Relaxed structures: P63/mmc Mg(10-11) on P4/mmm FeNi(001)

4 cells of Mg(10-11) on 12 of FeNi(001), with [01-1-1] along [100]; the film is strained by +2.4% and −1.4% in the plane and −0.2% along its normal. The learned potential PET-MAD placed the film on the substrate, for up to three pairs of terminations. DFT then relaxed up to 6 Å on each side of the interface, with the rest of the substrate held and the rest of the film rigid, and the same atoms of each slab alone.

The interface (Fe48Mg40Ni48), relaxed in r2SCAN+rVV10:
136
Lattice="7.4938 0 0 0 9.9918 0 0 0 38.4" pbc="T T F"
Ni 0 0 6.93
Ni 2.498 0 6.93
Ni 4.996 0 6.93
Ni 0 2.498 6.93
Ni 2.498 2.498 6.93
Ni 4.996 2.498 6.93
Ni 0 4.996 6.93
Ni 2.498 4.996 6.93
Ni 4.996 4.996 6.93
Ni 0 7.494 6.93
Ni 2.498 7.494 6.93
Ni 4.996 7.494 6.93
Fe 1.249 1.249 8.698
Fe 3.747 1.249 8.698
Fe 6.245 1.249 8.698
Fe 1.249 3.747 8.698
Fe 3.747 3.747 8.698
Fe 6.245 3.747 8.698
Fe 1.249 6.245 8.698
Fe 3.747 6.245 8.698
Fe 6.245 6.245 8.698
Fe 1.249 8.743 8.698
Fe 3.747 8.743 8.698
Fe 6.245 8.743 8.698
Ni 0 0 10.466
Ni 2.498 0 10.466
Ni 4.996 0 10.466
Ni 0 2.498 10.466
Ni 2.498 2.498 10.466
Ni 4.996 2.498 10.466
Ni 0 4.996 10.466
Ni 2.498 4.996 10.466
Ni 4.996 4.996 10.466
Ni 0 7.494 10.466
Ni 2.498 7.494 10.466
Ni 4.996 7.494 10.466
Fe 1.249 1.249 12.233
Fe 3.747 1.249 12.233
Fe 6.245 1.249 12.233
Fe 1.249 3.747 12.233
Fe 3.747 3.747 12.233
Fe 6.245 3.747 12.233
Fe 1.249 6.245 12.233
Fe 3.747 6.245 12.233
Fe 6.245 6.245 12.233
Fe 1.249 8.743 12.233
Fe 3.747 8.743 12.233
Fe 6.245 8.743 12.233
Ni 0 0 14.001
Ni 2.498 0 14.001
Ni 4.996 0 14.001
Ni 0 2.498 14.001
Ni 2.498 2.498 14.001
Ni 4.996 2.498 14.001
Ni 0 4.996 14.001
Ni 2.498 4.996 14.001
Ni 4.996 4.996 14.001
Ni 0 7.494 14.001
Ni 2.498 7.494 14.001
Ni 4.996 7.494 14.001
Fe 1.257 1.25 15.765
Fe 3.756 1.25 15.765
Fe 6.258 1.251 15.762
Fe 1.244 3.747 15.765
Fe 3.737 3.745 15.762
Fe 6.237 3.749 15.76
Fe 1.243 6.243 15.767
Fe 3.731 6.247 15.763
Fe 6.236 6.246 15.764
Fe 1.254 8.742 15.762
Fe 3.753 8.744 15.76
Fe 6.258 8.74 15.759
Ni 2.506 2.501 17.533
Ni 5.006 2.508 17.537
Ni 7.49 2.494 17.532
Ni 4.945 4.999 17.526
Ni 7.468 4.991 17.531
Ni 2.494 7.497 17.539
Ni 4.985 7.497 17.529
Ni 7.493 7.498 17.53
Ni 2.516 9.984 17.531
Ni 5.049 9.99 17.515
Ni 2.469 4.995 17.556
Ni 0.037 9.991 17.557
Fe 3.84 1.207 19.188
Fe 6.167 6.224 19.22
Fe 3.796 8.773 19.25
Fe 1.312 1.275 19.282
Fe 6.328 1.26 19.348
Fe 1.192 3.677 19.27
Fe 3.701 3.775 19.344
Fe 6.175 3.79 19.263
Fe 1.197 6.277 19.266
Fe 3.676 6.26 19.346
Fe 1.292 8.704 19.346
Fe 6.297 8.747 19.294
Mg 3.061 2.249 21.537
Mg 7.193 7.285 21.528
Mg 5.139 9.924 21.54
Mg 1.742 4.917 21.6
Mg 6.887 2.744 21.701
Mg 4.861 5.149 21.657
Mg 2.844 7.731 21.69
Mg 0.797 0.093 21.76
Mg 3.257 0.128 23.917
Mg 7.075 5.144 23.899
Mg 5.19 7.65 23.87
Mg 1.441 2.661 23.994
Mg 4.632 3.087 24.158
Mg 6.474 0.607 24.267
Mg 2.803 5.628 24.291
Mg 0.861 8.082 24.268
Mg 1.361 0.538 26.33
Mg 6.981 3.036 26.33
Mg 5.108 5.534 26.33
Mg 3.235 8.032 26.33
Mg 4.474 1.03 26.731
Mg 2.6 3.528 26.731
Mg 0.727 6.026 26.731
Mg 6.347 8.524 26.731
Mg 6.863 0.965 28.736
Mg 4.989 3.463 28.736
Mg 3.116 5.961 28.736
Mg 1.242 8.459 28.736
Mg 2.498 1.447 29.146
Mg 0.625 3.945 29.146
Mg 6.245 6.443 29.146
Mg 4.372 8.941 29.146
Mg 4.872 1.405 31.187
Mg 2.999 3.903 31.187
Mg 1.125 6.401 31.187
Mg 6.746 8.899 31.187
Mg 0.512 1.82 31.52
Mg 6.132 4.318 31.52
Mg 4.259 6.816 31.52
Mg 2.385 9.313 31.52

The strained slab of P63/mmc Mg(10-11) alone (Mg40), relaxed in r2SCAN+rVV10:
40
Lattice="7.4938 0 0 0 9.9918 0 0 0 23.04" pbc="T T F"
Mg 3.469 2.278 6.564
Mg 1.595 4.776 6.564
Mg 7.215 7.274 6.564
Mg 5.342 9.772 6.564
Mg 0.973 0.192 6.892
Mg 6.594 2.69 6.892
Mg 4.72 5.188 6.892
Mg 2.847 7.686 6.892
Mg 3.349 0.146 8.885
Mg 1.476 2.644 8.885
Mg 7.096 5.142 8.885
Mg 5.223 7.64 8.885
Mg 6.48 0.618 9.314
Mg 4.606 3.116 9.314
Mg 2.733 5.614 9.314
Mg 0.859 8.112 9.314
Mg 1.373 0.558 11.318
Mg 6.994 3.056 11.318
Mg 5.12 5.554 11.318
Mg 3.247 8.052 11.318
Mg 4.486 1.049 11.719
Mg 2.612 3.547 11.719
Mg 0.739 6.045 11.719
Mg 6.359 8.543 11.719
Mg 6.875 0.985 13.724
Mg 5.001 3.483 13.724
Mg 3.128 5.981 13.724
Mg 1.254 8.478 13.724
Mg 2.51 1.466 14.134
Mg 0.637 3.964 14.134
Mg 6.257 6.462 14.134
Mg 4.384 8.96 14.134
Mg 4.884 1.424 16.175
Mg 3.011 3.922 16.175
Mg 1.137 6.42 16.175
Mg 6.758 8.918 16.175
Mg 0.524 1.839 16.508
Mg 6.144 4.337 16.508
Mg 4.271 6.835 16.508
Mg 2.397 9.333 16.508

The interface (Fe48Mg40Ni48), relaxed in r2SCAN+rVV10:
136
Lattice="7.4938 0 0 0 9.9918 0 0 0 38.4" pbc="T T F"
Fe 1.249 1.249 7.06
Fe 3.747 1.249 7.06
Fe 6.245 1.249 7.06
Fe 1.249 3.747 7.06
Fe 3.747 3.747 7.06
Fe 6.245 3.747 7.06
Fe 1.249 6.245 7.06
Fe 3.747 6.245 7.06
Fe 6.245 6.245 7.06
Fe 1.249 8.743 7.06
Fe 3.747 8.743 7.06
Fe 6.245 8.743 7.06
Ni 0 0 8.828
Ni 2.498 0 8.828
Ni 4.996 0 8.828
Ni 0 2.498 8.828
Ni 2.498 2.498 8.828
Ni 4.996 2.498 8.828
Ni 0 4.996 8.828
Ni 2.498 4.996 8.828
Ni 4.996 4.996 8.828
Ni 0 7.494 8.828
Ni 2.498 7.494 8.828
Ni 4.996 7.494 8.828
Fe 1.249 1.249 10.596
Fe 3.747 1.249 10.596
Fe 6.245 1.249 10.596
Fe 1.249 3.747 10.596
Fe 3.747 3.747 10.596
Fe 6.245 3.747 10.596
Fe 1.249 6.245 10.596
Fe 3.747 6.245 10.596
Fe 6.245 6.245 10.596
Fe 1.249 8.743 10.596
Fe 3.747 8.743 10.596
Fe 6.245 8.743 10.596
Ni 0 0 12.364
Ni 2.498 0 12.364
Ni 4.996 0 12.364
Ni 0 2.498 12.364
Ni 2.498 2.498 12.364
Ni 4.996 2.498 12.364
Ni 0 4.996 12.364
Ni 2.498 4.996 12.364
Ni 4.996 4.996 12.364
Ni 0 7.494 12.364
Ni 2.498 7.494 12.364
Ni 4.996 7.494 12.364
Fe 1.249 1.249 14.132
Fe 3.747 1.249 14.132
Fe 6.245 1.249 14.132
Fe 1.249 3.747 14.132
Fe 3.747 3.747 14.132
Fe 6.245 3.747 14.132
Fe 1.249 6.245 14.132
Fe 3.747 6.245 14.132
Fe 6.245 6.245 14.132
Fe 1.249 8.743 14.132
Fe 3.747 8.743 14.132
Fe 6.245 8.743 14.132
Ni 2.49 0.002 15.893
Ni 7.484 0 15.892
Ni 2.49 2.499 15.896
Ni 4.99 2.495 15.896
Ni 7.481 2.499 15.888
Ni 0.005 4.996 15.895
Ni 2.509 4.994 15.889
Ni 5 4.995 15.89
Ni 0.009 7.494 15.901
Ni 2.509 7.493 15.889
Ni 5.003 7.493 15.895
Ni 4.993 9.99 15.896
Fe 3.735 1.245 17.649
Fe 1.193 1.261 17.625
Fe 6.243 3.742 17.642
Fe 3.744 3.755 17.644
Fe 1.308 6.238 17.623
Fe 3.738 8.733 17.635
Fe 6.257 8.749 17.65
Fe 6.216 1.244 17.679
Fe 1.24 3.748 17.659
Fe 3.783 6.24 17.671
Fe 6.249 6.236 17.651
Fe 1.26 8.752 17.663
Ni 2.442 0.051 19.337
Ni 2.436 2.475 19.324
Ni 0.045 5.02 19.337
Ni 0.073 7.448 19.302
Ni 7.462 0.024 19.428
Ni 4.95 2.518 19.38
Ni 7.43 2.521 19.433
Ni 2.542 4.995 19.402
Ni 5.038 4.959 19.427
Ni 2.569 7.503 19.423
Ni 5.047 7.516 19.39
Ni 4.933 9.92 19.39
Mg 6.664 8.489 21.349
Mg 5.626 1.199 21.426
Mg 1.185 1.367 21.438
Mg 3.497 3.524 21.354
Mg 1.336 6.233 21.352
Mg 6.57 4.001 21.495
Mg 3.269 8.998 21.484
Mg 4.439 6.3 21.557
Mg 3.352 1.406 23.717
Mg 1.453 3.918 23.67
Mg 6.985 6.381 23.742
Mg 5.193 8.925 23.858
Mg 0.884 9.331 23.943
Mg 6.564 1.897 24.142
Mg 4.609 4.342 24.112
Mg 2.72 6.861 24.102
Mg 1.364 1.793 26.15
Mg 6.985 4.291 26.15
Mg 5.111 6.789 26.15
Mg 3.238 9.287 26.15
Mg 4.477 2.284 26.551
Mg 2.604 4.782 26.551
Mg 0.73 7.28 26.551
Mg 6.351 9.778 26.551
Mg 6.866 2.22 28.556
Mg 4.992 4.718 28.556
Mg 3.119 7.216 28.556
Mg 1.245 9.713 28.556
Mg 4.375 0.203 28.966
Mg 2.502 2.701 28.966
Mg 0.628 5.199 28.966
Mg 6.248 7.697 28.966
Mg 6.749 0.162 31.007
Mg 4.875 2.659 31.007
Mg 3.002 5.157 31.007
Mg 1.128 7.655 31.007
Mg 2.389 0.576 31.34
Mg 0.515 3.074 31.34
Mg 6.136 5.572 31.34
Mg 4.262 8.07 31.34
